Relaxed structures from a DFT study of these cases:
- the reaction Co* + THF(g) → Co(THF)* at a top Co atom (originally bonded to 5 Cl) on CoCl2(10-14)
- the reaction Co(THF)* + 2 Cl* → Co vacancy + CoCl2(THF)(g) at a top Co atom (originally bonded to 5 Cl) on CoCl2(10-14)
- the reaction Co* + 2 Cl* → Co vacancy + CoCl2(g) at a top Co atom (originally bonded to 5 Cl) on CoCl2(10-14)
- the reaction Co* + 2 Cl* + THF(g) → Co vacancy + CoCl2(THF)(g) at a top Co atom (originally bonded to 5 Cl) on CoCl2(10-14)
- the etch reaction CoCl2(s) + THF(g) → CoCl2(THF)(g) of bulk CoCl2 (R-3m)
- a top Co atom (originally bonded to 5 Cl) carrying 1 THF on CoCl2(10-14)

They can include metastable forms and reference structures, such as a clean host or a free molecule. Learned potentials proposed many of the starting structures, and made any amorphous part.

A slab (C4Cl48Co24H8O, net moment 72 μB), relaxed in r2SCAN+rVV10 with the first 18 atoms held:
85
Lattice="12.6963 0 0 4.9352 11.6979 0 0 0 27.5" pbc="T T F"
Cl 12.586 0.162 6.004
Cl 2.826 2.115 6
Cl 5.766 4.064 6.002
Cl 8.706 6.013 6.003
Cl 11.646 7.96 6.004
Cl 14.584 9.909 6.005
Cl 7.898 0.851 6.411
Cl 10.836 2.801 6.411
Cl 13.774 4.753 6.413
Cl 4.016 6.702 6.414
Cl 6.955 8.65 6.414
Cl 9.894 10.598 6.411
Co 10.335 0.365 6.519
Co 13.272 2.317 6.518
Co 3.514 4.268 6.518
Co 6.454 6.216 6.52
Co 9.395 8.165 6.52
Co 12.332 10.114 6.519
Co 7.797 1.002 8.824
Co 10.732 2.952 8.822
Co 13.668 4.911 8.824
Co 3.912 6.858 8.834
Co 6.85 8.807 8.823
Co 9.798 10.751 8.823
Cl 10.197 0.567 8.856
Cl 5.416 1.406 8.874
Cl 13.136 2.526 8.85
Cl 8.35 3.352 8.877
Cl 3.375 4.476 8.853
Cl 11.283 5.304 8.87
Cl 6.314 6.426 8.854
Cl 14.228 7.266 8.892
Cl 9.256 8.373 8.852
Cl 4.462 9.208 8.889
Cl 12.201 10.319 8.856
Cl 7.417 11.158 8.868
Cl 7.735 1.095 11.268
Co 5.359 1.5 11.318
Cl 2.96 1.943 11.294
Cl 10.667 3.042 11.264
Co 8.289 3.439 11.322
Cl 5.885 3.884 11.301
Cl 13.599 4.988 11.255
Co 11.216 5.393 11.312
Cl 8.808 5.824 11.296
Cl 3.855 6.943 11.276
Co 14.152 7.35 11.331
Cl 11.741 7.769 11.29
Cl 6.803 8.902 11.255
Co 4.411 9.308 11.326
Cl 9.739 10.848 11.265
Co 7.362 11.251 11.31
Cl 4.968 11.694 11.275
Cl 14.717 9.707 11.462
Co 12.589 0.203 13.603
Co 2.826 2.142 13.629
Co 5.756 4.084 13.636
Co 8.684 6.033 13.631
Co 11.621 7.976 13.627
Cl 5.26 1.653 13.738
Cl 8.181 3.595 13.741
Cl 11.098 5.525 13.727
Cl 14.01 7.374 13.729
Cl 4.445 9.463 13.728
Cl 7.28 11.415 13.727
Co 14.644 9.805 13.899
Cl 10.356 0.394 14.102
Cl 12.304 10.11 14.13
Cl 13.28 2.346 14.166
Cl 3.512 4.292 14.177
Cl 6.434 6.235 14.182
Cl 9.368 8.175 14.168
H 3.402 7.735 15.646
O 14.833 9.332 15.966
C 15.742 8.328 16.484
H 14.339 11.243 16.541
H 5.058 9.135 16.641
H 16.739 11.236 16.744
C 14.792 10.358 16.981
H 15.165 7.688 17.157
C 4.139 9.105 17.225
C 16.243 10.522 17.405
H 14.165 9.988 17.8
H 4.364 8.632 18.18
H 16.33 10.891 18.426

A slab (C4Cl48Co24H8O, net moment 72 μB), relaxed in r2SCAN+rVV10 with the first 18 atoms held:
85
Lattice="12.6963 0 0 4.9352 11.6979 0 0 0 27.5" pbc="T T F"
Cl 12.586 0.162 6.004
Cl 2.826 2.115 6
Cl 5.766 4.064 6.002
Cl 8.706 6.013 6.003
Cl 11.646 7.96 6.004
Cl 14.584 9.909 6.005
Cl 7.898 0.851 6.411
Cl 10.836 2.801 6.411
Cl 13.774 4.753 6.413
Cl 4.016 6.702 6.414
Cl 6.955 8.65 6.414
Cl 9.894 10.598 6.411
Co 10.335 0.365 6.519
Co 13.272 2.317 6.518
Co 3.514 4.268 6.518
Co 6.454 6.216 6.52
Co 9.395 8.165 6.52
Co 12.332 10.114 6.519
Co 7.796 1.005 8.826
Co 10.73 2.956 8.823
Co 13.664 4.917 8.823
Co 3.908 6.862 8.837
Co 6.846 8.814 8.822
Co 9.796 10.755 8.823
Cl 10.196 0.571 8.858
Cl 5.415 1.41 8.876
Cl 13.133 2.529 8.852
Cl 8.347 3.357 8.877
Cl 3.373 4.481 8.855
Cl 11.28 5.308 8.875
Cl 6.311 6.43 8.856
Cl 14.227 7.271 8.899
Cl 9.253 8.376 8.853
Cl 4.457 9.213 8.893
Cl 12.2 10.321 8.858
Cl 7.415 11.163 8.871
Cl 0.035 0.003 11.276
Cl 7.731 1.102 11.273
Co 5.357 1.505 11.322
Cl 2.959 1.948 11.299
Cl 10.662 3.046 11.27
Co 8.283 3.447 11.324
Cl 5.881 3.89 11.306
Cl 13.597 4.989 11.262
Co 11.214 5.394 11.321
Cl 8.803 5.828 11.302
Cl 3.853 6.952 11.286
Co 14.15 7.349 11.346
Cl 11.736 7.77 11.298
Cl 6.803 8.905 11.26
Co 4.411 9.315 11.334
Cl 9.738 10.854 11.27
Co 7.363 11.256 11.315
Cl 14.718 9.706 11.478
Co 12.581 0.217 13.603
Co 2.822 2.152 13.635
Co 5.75 4.094 13.642
Co 8.679 6.043 13.638
Co 11.613 7.99 13.634
Cl 5.255 1.665 13.745
Cl 8.173 3.604 13.746
Cl 11.086 5.532 13.738
Cl 13.993 7.381 13.746
Cl 4.448 9.484 13.738
Cl 7.278 11.429 13.733
Co 14.638 9.816 13.921
Cl 10.34 0.409 14.079
Cl 12.305 10.123 14.142
Cl 13.273 2.355 14.173
Cl 3.505 4.304 14.183
Cl 6.429 6.246 14.191
Cl 9.361 8.188 14.174
H 3.397 7.688 15.587
O 14.879 9.31 15.973
C 15.775 8.269 16.447
H 16.913 11.087 16.548
H 5.149 8.931 16.616
H 14.5 11.248 16.552
C 14.946 10.351 16.974
H 15.197 7.629 17.12
C 4.218 8.995 17.177
C 16.425 10.454 17.293
H 14.362 10.017 17.839
H 4.384 8.55 18.158
H 16.608 10.888 18.276

A slab (C4Cl48Co24H8O, net moment 72 μB), relaxed in r2SCAN+rVV10 with the first 18 atoms held:
85
Lattice="12.6963 0 0 4.9352 11.6979 0 0 0 27.5" pbc="T T F"
Cl 12.586 0.162 6.004
Cl 2.826 2.115 6
Cl 5.766 4.064 6.002
Cl 8.706 6.013 6.003
Cl 11.646 7.96 6.004
Cl 14.584 9.909 6.005
Cl 7.898 0.851 6.411
Cl 10.836 2.801 6.411
Cl 13.774 4.753 6.413
Cl 4.016 6.702 6.414
Cl 6.955 8.65 6.414
Cl 9.894 10.598 6.411
Co 10.335 0.365 6.519
Co 13.272 2.317 6.518
Co 3.514 4.268 6.518
Co 6.454 6.216 6.52
Co 9.395 8.165 6.52
Co 12.332 10.114 6.519
Co 7.796 1.004 8.823
Co 10.732 2.953 8.821
Co 13.669 4.913 8.824
Co 3.911 6.861 8.835
Co 6.848 8.809 8.825
Co 9.795 10.754 8.822
Cl 10.197 0.569 8.856
Cl 5.414 1.408 8.873
Cl 13.136 2.528 8.851
Cl 8.349 3.354 8.876
Cl 3.375 4.478 8.854
Cl 11.285 5.305 8.868
Cl 6.313 6.426 8.855
Cl 14.228 7.269 8.89
Cl 9.254 8.374 8.852
Cl 4.461 9.209 8.893
Cl 12.2 10.32 8.856
Cl 7.415 11.159 8.869
Cl 7.733 1.098 11.267
Co 5.357 1.501 11.318
Cl 2.959 1.944 11.294
Cl 10.668 3.044 11.263
Co 8.289 3.441 11.321
Cl 5.885 3.885 11.299
Cl 13.602 4.996 11.258
Co 11.218 5.392 11.31
Cl 8.81 5.826 11.294
Cl 3.85 6.948 11.28
Co 14.152 7.36 11.329
Cl 11.741 7.771 11.282
Cl 6.799 8.901 11.259
Co 4.409 9.31 11.337
Cl 9.739 10.85 11.264
Co 7.36 11.251 11.312
Cl 4.968 11.694 11.281
Cl 14.709 9.716 11.443
Co 12.572 0.198 13.611
Co 2.82 2.138 13.629
Co 5.748 4.085 13.633
Co 8.677 6.028 13.629
Co 11.61 7.983 13.612
Cl 5.258 1.656 13.739
Cl 8.18 3.598 13.741
Cl 11.102 5.53 13.723
Cl 14.009 7.41 13.74
Cl 4.415 9.468 13.743
Cl 7.277 11.414 13.724
Co 14.622 9.852 13.868
Cl 10.335 0.441 14.063
Cl 12.271 10.124 14.112
Cl 13.277 2.34 14.172
Cl 3.504 4.29 14.175
Cl 6.428 6.234 14.174
Cl 9.363 8.169 14.172
O 14.924 9.617 15.945
H 3.394 7.928 15.993
C 15.323 8.398 16.605
H 14.133 11.396 16.577
H 14.455 7.733 16.671
C 14.203 10.373 16.94
H 13.197 9.951 17.035
C 15.793 8.864 17.98
H 4.172 9.036 17.974
C 15.029 10.191 18.21
H 15.728 11.018 18.331
H 15.576 8.117 18.743
H 14.391 10.159 19.093

A slab (C4Cl48Co24H8O, net moment 72 μB), relaxed in r2SCAN+rVV10 with the first 18 atoms held:
85
Lattice="12.6963 0 0 4.9352 11.6979 0 0 0 27.5" pbc="T T F"
Cl 12.586 0.162 6.004
Cl 2.826 2.115 6
Cl 5.766 4.064 6.002
Cl 8.706 6.013 6.003
Cl 11.646 7.96 6.004
Cl 14.584 9.909 6.005
Cl 7.898 0.851 6.411
Cl 10.836 2.801 6.411
Cl 13.774 4.753 6.413
Cl 4.016 6.702 6.414
Cl 6.955 8.65 6.414
Cl 9.894 10.598 6.411
Co 10.335 0.365 6.519
Co 13.272 2.317 6.518
Co 3.514 4.268 6.518
Co 6.454 6.216 6.52
Co 9.395 8.165 6.52
Co 12.332 10.114 6.519
Co 7.794 1.008 8.824
Co 10.731 2.956 8.823
Co 13.666 4.92 8.823
Co 3.909 6.863 8.834
Co 6.842 8.814 8.823
Co 9.793 10.755 8.823
Cl 10.197 0.575 8.856
Cl 5.411 1.409 8.877
Cl 13.135 2.532 8.853
Cl 8.348 3.36 8.877
Cl 3.373 4.484 8.855
Cl 11.281 5.308 8.872
Cl 6.312 6.431 8.856
Cl 14.225 7.274 8.892
Cl 9.251 8.375 8.854
Cl 4.455 9.212 8.889
Cl 12.197 10.323 8.856
Cl 7.41 11.16 8.871
Cl 7.731 1.103 11.269
Co 5.356 1.5 11.322
Cl 2.957 1.943 11.297
Cl 10.665 3.05 11.269
Co 8.284 3.447 11.32
Cl 5.883 3.889 11.305
Cl 13.602 5.003 11.263
Co 11.22 5.397 11.317
Cl 8.81 5.829 11.299
Cl 3.848 6.954 11.284
Co 14.158 7.37 11.337
Cl 11.746 7.773 11.284
Cl 6.789 8.905 11.263
Co 4.393 9.319 11.333
Cl 9.73 10.85 11.267
Co 7.354 11.252 11.317
Cl 4.962 11.695 11.281
Cl 14.706 9.729 11.446
Co 12.564 0.207 13.608
Co 2.811 2.146 13.632
Co 5.747 4.088 13.639
Co 8.673 6.04 13.634
Co 11.604 7.997 13.611
Cl 5.252 1.659 13.742
Cl 8.179 3.603 13.745
Cl 11.097 5.549 13.737
Cl 7.262 11.423 13.736
Cl 14.015 7.409 13.757
Cl 4.409 9.456 13.754
Co 14.642 9.818 13.934
Cl 10.325 0.437 14.048
Cl 12.264 10.149 14.047
Cl 13.265 2.356 14.16
Cl 3.501 4.295 14.183
Cl 6.425 6.239 14.181
Cl 9.351 8.19 14.161
O 14.771 9.607 15.945
H 15.506 7.682 16.09
C 15.583 8.618 16.64
H 3.924 8.962 16.626
H 14.198 11.474 16.617
H 12.989 10.184 16.818
C 14.048 10.434 16.905
C 15.01 8.588 18.041
H 14.122 7.953 18.073
C 14.629 10.054 18.253
H 15.52 10.648 18.469
H 15.73 8.218 18.77
H 13.913 10.202 19.06

A molecule (C4Cl2CoH8O, net moment 3 μB), relaxed in r2SCAN+rVV10:
16
C4Cl2CoH8O
Co 1.065 -1.9 1.074
Cl 0.369 -3.79 0.386
Cl 1.818 -0.76 2.696
O 0.626 -0.688 -0.466
C -0.771 -0.608 -0.862
C -1.324 0.54 -0.032
C -0.105 1.472 0.179
C 1.07 0.697 -0.415
H -1.213 -1.584 -0.675
H -0.789 -0.393 -1.934
H -2.152 1.036 -0.537
H -1.688 0.169 0.926
H -0.228 2.432 -0.322
H 0.057 1.66 1.239
H 1.288 0.996 -1.443
H 1.977 0.721 0.184

A molecule (C4Cl2CoH8O, net moment 3 μB), relaxed in r2SCAN+rVV10:
16
C4Cl2CoH8O
Co 0.617 -1.481 2.167
Cl 2.513 -1.626 3.061
Cl -1.396 -2.165 2.307
O 0.478 -0.296 0.56
C 0.14 -0.901 -0.717
C 0.029 0.284 -1.669
C -0.31 1.485 -0.751
C -0.354 0.891 0.652
H 0.936 -1.606 -0.951
H -0.807 -1.434 -0.597
H 0.972 0.452 -2.184
H -0.738 0.106 -2.421
H -1.262 1.947 -1.007
H 0.464 2.248 -0.822
H -1.36 0.577 0.942
H 0.077 1.518 1.43

A molecule (C4Cl2CoH8O, net moment 3 μB), relaxed in r2SCAN+rVV10:
16
C4Cl2CoH8O
Co -2.716 -0.217 0.082
Cl -3.291 0.179 2.083
Cl -3.224 -0.84 -1.896
O -0.764 0.056 -0.08
C 0.111 -0.738 -0.944
C 1.488 -0.595 -0.325
C 1.426 0.797 0.307
C 0.025 0.82 0.881
H -0.276 -1.754 -0.966
H 0.046 -0.308 -1.944
H 1.642 -1.353 0.446
H 2.279 -0.693 -1.066
H 1.538 1.57 -0.456
H 2.184 0.954 1.073
H -0.427 1.807 0.956
H -0.042 0.317 1.848
